Relaxed point defects in MgGaAlO4 (P4122)

Each is one defect in a periodic cell, named by the atoms that it adds and removes. Nearby atoms may have rearranged, and its site needn't be the most stable one. Unless it was free, the lattice is the bulk crystal's, which may come from another functional.

O in place of one Ga atom (Al16Ga15Mg16O65, charge -1), loosely relaxed in r2SCAN:
112
Lattice="5.7693 5.7693 -8.1072 5.7693 -5.7693 -8.1072 -5.7693 5.7693 -8.1072" pbc="T T T"
Mg 5.733 4.302 -20.268
O 4.216 5.645 -20.255
O 7.292 2.972 -20.142
O 2.784 4.248 -18.37
O 5.89 1.551 -18.253
Al 7.205 2.903 -18.239
O 5.879 4.254 -18.227
O 2.803 1.533 -18.133
O 8.585 1.556 -18.101
O 2.794 7.295 -18.125
Ga 4.302 4.332 -17.238
O 4.259 0.116 -16.262
O 1.518 2.793 -16.347
O 7.323 2.817 -16.33
O 1.516 8.575 -16.334
O 1.539 0.102 -16.243
O 7.315 0.137 -16.176
O 10.027 0.119 -16.21
Mg 0.025 1.409 -16.238
Al 2.903 1.435 -16.222
Al 8.67 1.437 -16.207
Mg 5.775 1.452 -16.211
O 1.521 5.867 -16.191
O 4.234 5.897 -16.233
Al 2.873 7.205 -16.215
O 4.273 2.833 -16.132
Ga 1.472 4.271 -15.173
O 3.079 1.54 -14.423
O 8.787 1.528 -14.293
O 2.965 7.307 -14.316
Mg 10.066 -0.061 -14.191
Mg 4.315 0.026 -14.196
O 5.69 1.544 -14.178
Al -1.447 2.919 -14.157
Al 4.309 2.888 -14.188
O -0.12 4.215 -14.204
O 5.656 4.253 -14.207
Mg -1.428 5.765 -14.182
Mg 4.322 5.775 -14.184
O -0.116 7.29 -14.172
O -0.132 9.981 -14.21
O -0.065 1.381 -14.132
O 2.98 4.27 -14.072
O 1.256 0.987 -13.567
Ga 7.241 1.467 -13.171
Ga 1.463 7.246 -13.18
O -1.53 2.97 -12.285
O 4.264 2.992 -12.289
O -1.548 8.723 -12.286
Al 2.866 -1.42 -12.187
Mg 5.748 -1.425 -12.166
Al 8.633 -1.438 -12.16
O 1.44 -0.177 -12.171
O 4.219 -0.113 -12.152
O 7.288 -0.113 -12.182
Al -2.881 4.338 -12.152
Mg 5.76 4.336 -12.163
O 1.533 5.722 -12.164
Mg 0.042 4.315 -12.144
Al 2.85 4.318 -12.146
O -1.522 5.648 -12.142
O 4.239 5.663 -12.146
O 7.279 -2.795 -12.039
O 7.301 2.974 -12.042
O 1.542 3.133 -11.919
Ga -1.439 1.459 -11.158
Ga 4.249 1.482 -11.188
Ga 4.298 7.229 -11.159
Ga -1.45 7.218 -11.141
O 2.789 -1.503 -10.265
O -2.972 4.236 -10.263
O 5.877 -4.242 -10.164
Mg 1.412 0.051 -10.163
O 5.852 1.533 -10.167
Al 1.434 2.917 -10.167
O 2.842 4.305 -10.191
Al 7.196 -2.886 -10.134
O 5.868 -1.534 -10.121
Mg 7.186 0.007 -10.134
O 0.087 1.551 -10.122
Al 7.192 2.882 -10.135
O 5.891 4.243 -10.117
O 0.099 4.283 -10.064
Mg 1.445 5.781 -10.129
O 2.798 1.534 -9.994
Ga 4.299 -1.466 -9.12
Ga -1.473 4.307 -9.116
Ga 4.33 4.309 -9.103
O 1.526 2.803 -8.226
O 1.521 0.121 -8.094
O 4.232 0.1 -8.117
Al 2.878 1.435 -8.115
Mg 5.764 1.43 -8.113
Mg -0.006 1.452 -8.109
O 4.282 -2.986 -7.951
O -1.541 2.802 -7.98
O 4.243 2.79 -7.978
Ga 1.45 -1.445 -7.092
Ga -4.314 4.347 -7.08
Ga 1.444 4.311 -7.11
O 2.962 1.515 -6.202
O -0.115 1.54 -6.062
Al -1.444 2.893 -6.085
Al 4.328 2.861 -6.084
O -0.123 4.248 -6.104
O 2.962 -1.519 -5.953
O -2.805 4.244 -5.965
O 2.946 4.218 -5.957
Ga 1.456 1.464 -5.066
O -1.537 2.973 -4.181
O 1.532 -0.11 -4.073
Mg 1.444 0 -2.04

O in place of one Ga atom (Al16Ga15Mg16O65, charge -3), loosely relaxed in r2SCAN:
112
Lattice="5.7693 5.7693 -8.1072 5.7693 -5.7693 -8.1072 -5.7693 5.7693 -8.1072" pbc="T T T"
Al 2.892 4.343 -20.266
Mg 5.814 4.371 -20.283
O 4.22 5.652 -20.254
O 7.308 2.905 -20.14
O 2.81 4.241 -18.403
O 5.901 1.527 -18.259
Al 7.211 2.894 -18.252
O 2.822 1.503 -18.162
O 5.883 4.234 -18.222
Mg 1.43 5.739 -18.187
O 8.583 1.521 -18.106
O 2.799 7.284 -18.12
Ga 4.302 4.322 -17.249
O 1.605 2.798 -16.471
O 4.29 0.087 -16.275
O 7.309 2.802 -16.342
O 1.517 8.564 -16.312
O 1.563 0.08 -16.24
O 7.324 0.115 -16.196
O 10.036 0.129 -16.207
Al 2.935 1.427 -16.208
Mg 5.785 1.433 -16.215
Al 8.675 1.441 -16.219
O 4.332 2.838 -16.166
O 1.529 5.83 -16.159
O 4.251 5.88 -16.232
Mg 0.02 7.149 -16.191
Al 2.85 7.139 -16.197
Mg 0.073 1.449 -16.121
Ga 7.192 4.314 -15.233
Ga 1.416 3.848 -14.928
O 3.212 1.551 -14.46
O 8.691 1.546 -14.31
O 1.034 1.904 -14.274
O 2.977 7.287 -14.305
Mg 4.316 0.025 -14.181
Mg 10.074 -0.012 -14.176
O 5.735 1.53 -14.179
Al 4.354 2.859 -14.196
O 5.661 4.248 -14.194
O -0.227 4.27 -14.168
Mg 4.303 5.748 -14.187
Mg -1.453 5.791 -14.169
O -0.125 7.302 -14.157
Al -1.421 8.654 -14.187
O -0.128 10.011 -14.224
O -0.425 1.598 -14.121
O 3.003 4.232 -14.03
Ga 1.466 7.207 -13.184
Ga 7.231 1.465 -13.137
O 4.285 2.975 -12.264
O -1.52 8.744 -12.292
Al 2.858 -1.402 -12.157
Mg 5.766 -1.435 -12.166
O 7.301 -0.121 -12.166
O -1.602 3.011 -12.248
O 1.527 5.686 -12.166
O 7.296 -2.804 -12.054
O 1.552 -0.257 -12.103
O 4.28 -0.131 -12.139
Mg 0.012 4.295 -12.139
Al 2.863 4.291 -12.127
Mg 5.754 4.33 -12.144
Al -2.907 4.353 -12.123
O -1.545 5.662 -12.134
O 4.24 5.656 -12.136
O 7.278 2.977 -12.013
O 1.538 3.134 -11.902
Ga -1.432 1.47 -11.18
Ga 4.251 1.455 -11.184
Ga -1.435 7.235 -11.144
Ga 4.304 7.229 -11.146
Al 7.217 -2.898 -10.16
O 2.832 -1.563 -10.224
Mg 1.438 0.025 -10.218
Al 1.434 2.9 -10.165
O -2.99 4.236 -10.239
O 2.849 4.293 -10.176
O 5.877 -4.246 -10.149
O 5.882 -1.547 -10.144
O 0.088 1.545 -10.126
O 5.857 1.516 -10.147
Al 7.189 2.866 -10.109
O 5.889 4.237 -10.099
O 0.094 4.265 -10.061
Mg -4.336 5.771 -10.116
Mg 1.446 5.764 -10.137
O 2.807 1.536 -9.983
Ga 4.33 -1.456 -9.123
Ga -1.479 4.284 -9.11
Ga 4.335 4.315 -9.084
O 1.526 2.795 -8.222
O 1.52 0.118 -8.106
O 4.224 0.109 -8.109
Mg -0.012 1.435 -8.122
Al 2.884 1.431 -8.119
O 4.234 -2.943 -7.986
O -1.539 2.78 -7.977
O 4.248 2.79 -7.966
Ga -4.291 4.348 -7.057
Ga 1.454 4.309 -7.111
O 2.956 1.528 -6.199
Al 4.208 -2.808 -6.07
O -0.114 1.516 -6.067
Al -1.444 2.878 -6.083
O -0.106 4.231 -6.104
O -2.773 4.217 -5.969
O 2.96 4.237 -5.96
O 2.898 -1.487 -5.943
Ga 1.451 1.454 -5.068
O -1.515 2.959 -4.181
O 1.51 -0.105 -4.051

O in place of one Ga atom (Al16Ga15Mg16O65, charge +2, atomic moments summing to 0.8 μB), loosely relaxed in r2SCAN:
112
Lattice="5.7693 5.7693 -8.1072 5.7693 -5.7693 -8.1072 -5.7693 5.7693 -8.1072" pbc="T T T"
Mg 5.687 4.269 -20.276
O 4.217 5.649 -20.258
O 7.306 3.03 -20.163
Ga 4.294 7.232 -19.263
O 2.788 4.237 -18.37
O 5.891 1.554 -18.272
O 5.887 4.272 -18.257
Al 7.198 2.904 -18.243
O 2.795 1.523 -18.139
O 8.585 1.555 -18.12
O 2.791 7.293 -18.125
Ga 4.296 4.332 -17.251
O 4.254 0.115 -16.254
Al 2.897 1.428 -16.289
O 1.527 2.775 -16.332
O 7.321 2.819 -16.342
O 1.519 8.563 -16.338
O 1.536 0.112 -16.192
O 7.321 0.126 -16.191
O 10.042 0.124 -16.201
Mg 5.783 1.442 -16.219
Al 8.67 1.431 -16.22
O 1.518 5.861 -16.188
O 4.234 5.885 -16.24
Al 2.869 7.194 -16.221
O 4.269 2.813 -16.119
Ga 1.462 4.282 -15.19
Ga 7.194 4.335 -15.22
Ga 1.459 10.066 -15.199
O 3.161 1.516 -14.443
O 8.803 1.54 -14.3
O 2.97 7.305 -14.314
Mg 10.037 -0.08 -14.184
Mg 4.373 -0.035 -14.192
O 5.687 1.541 -14.178
Al 4.38 2.929 -14.191
O -0.137 4.181 -14.206
O 5.655 4.261 -14.2
Mg -1.44 5.79 -14.188
Mg 4.331 5.782 -14.2
O -0.116 7.295 -14.171
O -0.124 9.988 -14.205
O 2.972 4.232 -14.06
O 2.962 -1.526 -14.038
O 0.126 1.26 -13.955
O 1.225 1.193 -13.154
Ga 7.249 1.465 -13.159
Ga 1.461 7.25 -13.198
O 1.289 0.076 -12.344
O -1.532 2.966 -12.322
O 4.229 2.976 -12.295
O -1.556 8.719 -12.291
Al 2.998 -1.56 -12.162
Mg 5.784 -1.435 -12.169
Al 8.627 -1.45 -12.162
O 4.183 -0.129 -12.153
O 7.291 -0.112 -12.185
Mg 5.776 4.337 -12.155
Mg -0.043 4.372 -12.165
Al 2.925 4.381 -12.164
O -1.545 5.661 -12.152
O 1.535 5.684 -12.18
O 4.254 5.661 -12.156
O 7.284 -2.8 -12.04
O 7.3 2.977 -12.043
O 1.508 3.16 -11.919
Ga 4.28 1.466 -11.164
Ga -1.463 7.226 -11.152
Ga 4.326 7.207 -11.143
O 2.786 -1.488 -10.298
O -2.974 4.235 -10.262
O 5.888 -4.246 -10.157
O 0.106 1.546 -10.163
O 5.858 1.522 -10.168
O 2.811 4.275 -10.237
Al 7.198 -2.886 -10.148
O 5.869 -1.54 -10.126
Mg 1.419 0.027 -10.085
Mg 7.194 -0.001 -10.131
Al 1.426 2.904 -10.069
Al 7.19 2.873 -10.135
O 5.88 4.238 -10.115
O 0.11 4.26 -10.102
Mg 1.438 5.786 -10.137
O 2.773 1.534 -10.024
Ga 4.314 -1.452 -9.125
Ga -1.48 4.293 -9.124
Ga 4.328 4.3 -9.103
Mg 5.79 -4.344 -8.174
O 1.52 2.799 -8.219
O 1.516 0.126 -8.099
O 4.225 0.103 -8.124
Mg -0.015 1.441 -8.106
Al 2.877 1.433 -8.102
Mg 5.764 1.428 -8.118
O 4.28 -2.982 -7.951
O -1.538 2.798 -7.988
O 4.233 2.79 -7.986
Ga 1.452 4.31 -7.097
O 2.963 1.52 -6.209
Al 4.188 -2.754 -6.092
O -0.108 1.525 -6.077
Al -1.413 2.867 -6.102
Al 4.315 2.862 -6.087
O -0.112 4.23 -6.099
O 2.917 -1.473 -5.96
O 2.945 4.219 -5.957
Ga 1.456 1.462 -5.07
O -1.485 2.932 -4.184
O 1.518 -0.103 -4.062
Al 2.859 -1.406 -4.039
Mg 1.434 -0.01 -2.035

O in place of one Ga atom (Al16Ga15Mg16O65, charge -2, atomic moments summing to 0.9 μB), loosely relaxed in r2SCAN:
112
Lattice="5.7693 5.7693 -8.1072 5.7693 -5.7693 -8.1072 -5.7693 5.7693 -8.1072" pbc="T T T"
Mg 4.323 5.741 -22.281
Al 2.893 4.336 -20.26
Mg 5.814 4.353 -20.272
O 4.231 5.654 -20.257
O 7.305 2.9 -20.132
O 2.798 4.242 -18.373
O 5.887 1.517 -18.251
Al 1.443 2.879 -18.238
Al 7.205 2.882 -18.246
O 5.882 4.225 -18.211
O 2.805 1.522 -18.127
O 8.574 1.508 -18.104
O 2.802 7.284 -18.121
Ga 4.315 4.321 -17.243
O 1.52 2.786 -16.363
O 4.261 0.086 -16.265
O 7.297 2.786 -16.334
O 1.524 8.565 -16.32
O 1.519 0.115 -16.209
O 7.308 0.107 -16.187
O 10.02 0.119 -16.208
Al 2.912 1.431 -16.189
Mg 5.764 1.427 -16.212
Al 8.649 1.426 -16.217
O 1.527 5.836 -16.169
O 4.241 5.884 -16.231
Mg 0.005 7.183 -16.207
Al 2.876 7.179 -16.206
O 4.288 2.833 -16.149
Ga 7.196 4.306 -15.232
Ga 1.454 4.2 -15.117
O 3.154 1.529 -14.43
O 8.742 1.532 -14.311
O 2.974 7.284 -14.314
Mg 4.309 0.014 -14.172
O 5.716 1.526 -14.177
O -0.262 1.568 -14.248
Al 4.322 2.855 -14.196
O 5.656 4.238 -14.203
O -0.178 4.261 -14.216
Mg -1.448 5.785 -14.177
Mg 4.321 5.754 -14.185
O -0.117 7.295 -14.168
Al -1.424 8.648 -14.183
O -0.126 9.999 -14.216
O 2.987 4.249 -14.054
O 1.051 1.926 -13.787
Ga 7.239 1.458 -13.159
Ga 1.467 7.218 -13.178
O -1.551 2.976 -12.298
O 4.27 2.978 -12.278
O -1.524 8.736 -12.281
Al 2.855 -1.41 -12.154
Mg 5.766 -1.442 -12.161
O 7.306 -0.122 -12.173
Mg 0.023 4.305 -12.157
Mg 5.76 4.324 -12.156
O 1.528 5.683 -12.175
O 1.547 -0.269 -12.094
O 4.278 -0.136 -12.131
Al -2.89 4.336 -12.145
Al 2.862 4.303 -12.141
O -1.536 5.653 -12.139
O 4.239 5.65 -12.142
O 7.3 -2.804 -12.037
O 7.297 2.969 -12.027
O 1.539 3.12 -11.915
Ga -1.425 1.463 -11.166
Ga 4.247 1.456 -11.189
Ga 4.285 7.224 -11.158
Ga -1.446 7.228 -11.137
O -2.977 4.229 -10.253
O 5.877 -4.245 -10.175
O 2.823 -1.574 -10.221
Mg 1.44 0.016 -10.21
O 5.86 1.523 -10.154
Al 1.435 2.893 -10.158
O 2.843 4.285 -10.191
O 5.889 -1.541 -10.119
Mg 7.197 -0.008 -10.12
O 0.095 1.542 -10.122
Al 7.193 2.869 -10.121
O 5.894 4.239 -10.105
O 0.095 4.256 -10.076
Mg -4.323 5.766 -10.124
Mg 1.438 5.757 -10.136
O 2.806 1.535 -9.985
Ga 4.312 -1.451 -9.13
Ga -1.469 4.286 -9.112
Ga 4.33 4.304 -9.094
Mg 5.761 -4.328 -8.159
O 1.527 2.793 -8.222
O 1.526 0.112 -8.102
O 4.235 0.111 -8.114
Mg -0.002 1.431 -8.115
Al 2.883 1.429 -8.118
O 4.22 -2.957 -8.002
O -1.53 2.782 -7.977
O 4.247 2.791 -7.968
Ga -4.295 4.347 -7.054
Ga 1.456 4.299 -7.1
O 2.961 1.525 -6.198
Al 4.254 -2.817 -6.108
O -0.111 1.519 -6.062
Al -1.441 2.881 -6.077
O -0.107 4.23 -6.098
O 2.923 -1.503 -5.958
O -2.779 4.212 -5.969
O 2.962 4.23 -5.953
Ga 1.456 1.456 -5.062
O -1.52 2.957 -4.178
O 1.525 -0.115 -4.06

O in place of one Al atom (Al15Ga16Mg16O65, charge +1, atomic moments summing to 1.7 μB), loosely relaxed in r2SCAN:
112
Lattice="5.7693 5.7693 -8.1072 5.7693 -5.7693 -8.1072 -5.7693 5.7693 -8.1072" pbc="T T T"
Mg 4.332 5.769 -22.291
Mg 5.768 4.34 -20.263
O 4.226 5.64 -20.245
O 7.298 2.969 -20.149
Ga 4.302 7.22 -19.276
O 2.786 4.226 -18.367
O 5.915 1.547 -18.234
Al 7.233 2.908 -18.24
O 5.879 4.25 -18.234
O 8.59 1.543 -18.115
O 2.794 7.301 -18.131
Ga 4.297 4.402 -17.285
O 3.215 1.106 -16.699
O 1.431 2.921 -16.393
O 7.319 2.822 -16.341
O 1.517 8.532 -16.346
O 7.299 0.129 -16.196
O 10.036 0.124 -16.225
Al 8.68 1.446 -16.214
Mg 0.073 1.505 -16.167
Mg 5.814 1.504 -16.19
O 1.525 5.889 -16.203
O 4.236 5.916 -16.236
Al 2.864 7.186 -16.219
O 4.426 3.004 -16.012
Ga 1.463 4.3 -15.205
Ga 1.43 9.929 -15.121
O 8.738 1.528 -14.309
O 2.969 7.315 -14.318
Mg 4.26 0.05 -14.167
O 2.989 1.53 -14.164
O 5.637 1.523 -14.185
Al -1.43 2.89 -14.184
O -0.116 4.243 -14.196
O 5.64 4.229 -14.227
Mg 4.322 5.778 -14.188
O -0.115 7.296 -14.156
O -0.14 9.982 -14.175
O -0.12 1.532 -14.147
Al 4.249 2.852 -14.135
O 2.96 4.264 -14.04
Ga 1.467 1.471 -13.163
Ga 7.216 1.457 -13.19
Ga 1.478 7.223 -13.177
O 4.242 -2.786 -12.293
O -1.539 2.974 -12.274
O -1.531 8.731 -12.28
Al 2.88 -1.416 -12.151
Mg 5.756 -1.414 -12.187
Al 8.639 -1.438 -12.16
O 1.513 -0.117 -12.168
O 7.292 -0.115 -12.186
O 4.247 3 -12.246
Mg 0.018 4.319 -12.187
Mg 5.755 4.334 -12.165
O -1.519 5.633 -12.157
O 1.525 5.672 -12.159
O 4.229 -0.113 -12.142
O 7.274 2.966 -12.051
Al 2.881 4.35 -12.144
O 4.245 5.674 -12.141
O 7.303 -2.818 -11.988
O 1.525 2.983 -12.018
Ga -1.281 7.21 -11.263
Ga 4.285 1.461 -11.154
O 2.794 -1.516 -10.255
O -3.008 4.234 -10.282
O 5.821 -1.474 -10.165
O 5.861 1.531 -10.157
O 2.799 4.252 -10.239
O 5.91 -4.225 -10.145
Al 7.102 -2.788 -10.068
Mg 1.428 0.013 -10.138
Mg 7.181 0.016 -10.142
O 0.094 1.548 -10.149
Al 1.444 2.887 -10.139
Al 7.169 2.864 -10.149
O 5.865 4.234 -10.109
O 0.119 4.251 -10.131
Mg 1.462 5.777 -10.122
O 2.789 1.533 -10.005
O -2.815 7.11 -10.016
Ga -1.477 4.131 -9.268
Ga 4.291 -1.453 -9.109
Ga 4.294 4.31 -9.101
O -1.514 5.889 -8.338
O 1.52 2.811 -8.232
O 1.518 0.124 -8.092
O 4.223 0.117 -8.117
Mg 0.003 1.444 -8.102
Al 2.875 1.435 -8.104
Mg 5.755 1.416 -8.111
O -4.474 5.661 -8.127
O 4.242 -2.961 -7.977
O -1.542 2.802 -7.994
O 4.236 2.795 -7.977
Ga 1.467 -1.447 -7.102
Ga 1.455 4.319 -7.1
O 2.964 1.523 -6.195
Mg 4.334 -0.013 -6.093
O -0.112 1.55 -6.062
Al -1.435 2.894 -6.081
Al 4.316 2.876 -6.083
O -0.154 4.289 -6.147
O 2.959 -1.523 -5.961
O -2.807 4.247 -5.971
O 2.951 4.233 -5.951
Ga 1.458 1.472 -5.061
Al 2.865 -1.447 -4.082
O 1.526 -0.111 -4.075
Ga -1.447 1.479 -3.039
Mg 1.388 -0.016 -2.048

O in place of one Al atom (Al15Ga16Mg16O65, charge -1), loosely relaxed in r2SCAN:
112
Lattice="5.7693 5.7693 -8.1072 5.7693 -5.7693 -8.1072 -5.7693 5.7693 -8.1072" pbc="T T T"
Mg 4.332 5.764 -22.297
Mg 5.769 4.34 -20.272
O 4.223 5.642 -20.246
O 7.295 2.966 -20.142
Ga 4.299 7.221 -19.271
O 2.792 4.226 -18.364
O 5.909 1.536 -18.275
Al 7.218 2.899 -18.238
O 5.88 4.25 -18.247
O 8.58 1.538 -18.114
O 2.795 7.286 -18.13
Ga 4.308 4.367 -17.241
O 3.569 1.386 -16.899
O 1.38 2.938 -16.387
O 7.312 2.81 -16.341
O 1.515 8.52 -16.343
O 7.279 0.139 -16.196
O 9.993 0.121 -16.218
Al 8.666 1.441 -16.209
Mg 5.731 1.499 -16.216
O 1.524 5.886 -16.196
O 4.236 5.923 -16.231
Al 2.864 7.19 -16.212
Mg 0.13 1.426 -16.141
O 4.445 3.045 -16
Ga 1.468 4.291 -15.2
Ga 7.203 4.303 -15.191
Ga 1.423 10.033 -15.191
O 8.727 1.526 -14.302
O 2.969 7.299 -14.307
Mg 4.201 0.06 -14.221
O 5.639 1.527 -14.178
Al -1.429 2.877 -14.186
Al 4.268 2.881 -14.172
O -0.12 4.239 -14.188
Mg 4.334 5.773 -14.18
O -0.148 9.972 -14.169
O -0.129 1.527 -14.12
O 2.997 1.582 -14.13
O 5.678 4.275 -14.141
O -0.12 7.285 -14.149
O 2.954 4.292 -14.03
Ga 1.483 1.47 -13.173
Ga 7.202 1.46 -13.187
Ga 1.476 7.226 -13.173
O 4.242 -2.792 -12.282
O -1.539 2.97 -12.275
O -1.536 8.74 -12.291
Al 2.877 -1.422 -12.159
Mg 5.75 -1.409 -12.19
Al 8.636 -1.437 -12.154
O 1.512 -0.118 -12.163
O 7.292 -0.116 -12.183
O 4.253 3.013 -12.243
Mg 0.015 4.314 -12.175
O -1.515 5.627 -12.163
O 1.521 5.67 -12.153
O 4.222 -0.111 -12.147
Al 2.887 4.35 -12.142
Mg 5.765 4.351 -12.142
O 4.237 5.683 -12.126
O 7.295 -2.811 -12
O 1.525 2.985 -12.009
O 7.285 2.961 -12.042
Ga -1.326 7.215 -11.269
Ga 4.288 1.47 -11.172
O 2.796 -1.522 -10.253
O -2.989 4.214 -10.275
O 5.823 -1.484 -10.172
O 5.859 1.512 -10.157
O 2.8 4.253 -10.232
O 5.9 -4.237 -10.147
Al 7.118 -2.822 -10.062
Mg 1.43 0.005 -10.138
Mg 7.187 -0.001 -10.134
O 0.095 1.536 -10.147
Al 1.439 2.885 -10.136
Al 7.171 2.859 -10.139
O 0.116 4.232 -10.131
O 5.855 4.199 -10.136
Mg 1.447 5.772 -10.117
O -2.885 7.188 -10.11
O 2.792 1.529 -10.004
Mg -4.367 5.725 -10.031
Ga -1.477 4.181 -9.205
Ga 4.302 -1.476 -9.107
Ga 4.32 4.323 -9.099
O 1.518 2.807 -8.225
O -1.452 5.732 -8.172
O 1.517 0.113 -8.088
O 4.226 0.107 -8.117
Mg -0.002 1.442 -8.097
Al 2.875 1.43 -8.104
Mg 5.76 1.417 -8.106
O -4.421 5.698 -8.104
O 4.244 -2.976 -7.973
O -1.541 2.783 -7.984
O 4.235 2.792 -7.976
Ga 1.437 4.332 -7.101
O 2.959 1.518 -6.192
Mg 4.329 -0.02 -6.092
O -0.11 1.552 -6.054
Al -1.453 2.898 -6.077
Al 4.321 2.879 -6.083
O -0.154 4.274 -6.128
O 2.957 -1.531 -5.954
O 2.939 4.232 -5.952
O -2.825 4.22 -5.947
Ga 1.452 1.458 -5.041
Al 2.867 -1.445 -4.06
O 1.544 -0.1 -4.025
Ga -1.445 1.48 -3.025

O in place of one Al atom (Al15Ga16Mg16O65, charge -3), loosely relaxed in r2SCAN:
112
Lattice="5.7693 5.7693 -8.1072 5.7693 -5.7693 -8.1072 -5.7693 5.7693 -8.1072" pbc="T T T"
Mg 4.373 5.775 -22.334
O 4.243 2.999 -20.417
Mg 5.766 4.345 -20.268
O 4.242 5.676 -20.282
O 7.294 2.978 -20.13
O 2.813 4.297 -18.393
O 2.762 1.579 -18.345
O 5.878 1.564 -18.279
Al 1.494 2.877 -18.202
Al 7.194 2.903 -18.243
O 5.883 4.267 -18.237
O 8.554 1.552 -18.116
O 2.804 7.293 -18.139
Ga 4.292 4.312 -17.221
O 1.37 2.964 -16.392
O 1.543 8.54 -16.357
O 7.306 2.837 -16.341
O 7.302 0.159 -16.188
O 9.959 0.157 -16.238
Mg 0.077 1.507 -16.199
Al 8.647 1.463 -16.214
Mg 5.702 1.56 -16.23
O 1.528 5.909 -16.201
O 4.238 5.909 -16.23
Al 2.881 7.197 -16.215
O 4.376 2.966 -16.04
Ga 1.468 4.307 -15.213
Ga 7.2 4.329 -15.192
Mg 4.209 0.043 -14.286
O 8.738 1.552 -14.316
O 2.963 7.294 -14.293
O 5.643 1.551 -14.168
Al -1.429 2.9 -14.193
Al 4.261 2.88 -14.226
O -0.121 4.267 -14.194
O 5.67 4.286 -14.16
Mg -1.435 5.784 -14.191
Mg 4.329 5.773 -14.182
O -0.106 7.301 -14.173
Al -1.425 8.676 -14.188
O -0.105 9.977 -14.164
O 8.732 -1.5 -14.09
O -0.121 1.561 -14.145
O 3.001 1.574 -14.09
O 2.957 -1.58 -13.993
O 2.948 4.296 -14.038
Ga 1.474 1.482 -13.17
Ga 7.208 1.477 -13.209
Ga 1.462 7.242 -13.157
O 4.241 -2.797 -12.253
O -1.532 2.978 -12.301
O 4.251 3.033 -12.254
Mg 5.761 -1.402 -12.167
Al 8.645 -1.413 -12.18
O 1.512 -0.106 -12.153
O 7.304 -0.08 -12.196
Mg -0.001 4.344 -12.17
Mg 5.77 4.371 -12.158
O -1.519 5.661 -12.169
O 7.28 -2.736 -12.074
Al 2.887 -1.417 -12.143
O 4.23 -0.105 -12.138
O 7.286 2.97 -12.076
Al 2.887 4.359 -12.142
O 1.519 5.679 -12.149
O 4.225 5.691 -12.13
O 1.521 3 -12.014
Ga -1.467 1.468 -11.172
Ga 4.299 1.492 -11.191
Ga -1.483 7.253 -11.16
O -2.971 4.183 -10.341
O 5.884 -4.219 -10.162
O 2.8 -1.508 -10.246
O 5.86 -1.483 -10.17
O 0.1 1.536 -10.151
O 5.873 1.529 -10.167
Al 7.189 2.888 -10.167
O 0.097 4.211 -10.158
O 5.875 4.213 -10.178
O 2.802 4.273 -10.231
Mg 1.431 0.016 -10.134
Mg 7.201 0.003 -10.142
Al 1.428 2.906 -10.137
Mg 1.394 5.781 -10.101
O 2.797 1.548 -10.011
Mg -4.21 5.811 -10.01
Ga -1.514 4.224 -9.155
Ga 4.337 -1.449 -9.128
Ga 4.367 4.366 -9.115
O 1.514 2.824 -8.228
O 1.53 0.136 -8.093
O 4.238 0.136 -8.126
Mg -0.004 1.445 -8.097
Al 2.885 1.466 -8.109
Mg 5.776 1.452 -8.117
O -4.739 5.634 -8.138
O -2.655 5.56 -8.125
O -0.974 5.629 -8.087
O 4.23 -2.941 -7.983
O -1.533 2.762 -7.966
O 4.253 2.823 -7.989
Ga -4.261 4.289 -7.09
Ga 1.414 4.357 -7.093
O 2.967 1.547 -6.207
O 2.965 -1.508 -5.973
O -0.108 1.53 -6.048
Al -1.43 2.887 -6.05
O -0.115 4.218 -6.047
Ga 1.466 1.49 -5.024
Al 2.872 -1.419 -4.078
O 1.536 -0.106 -4.08
Ga -1.45 1.479 -3.008
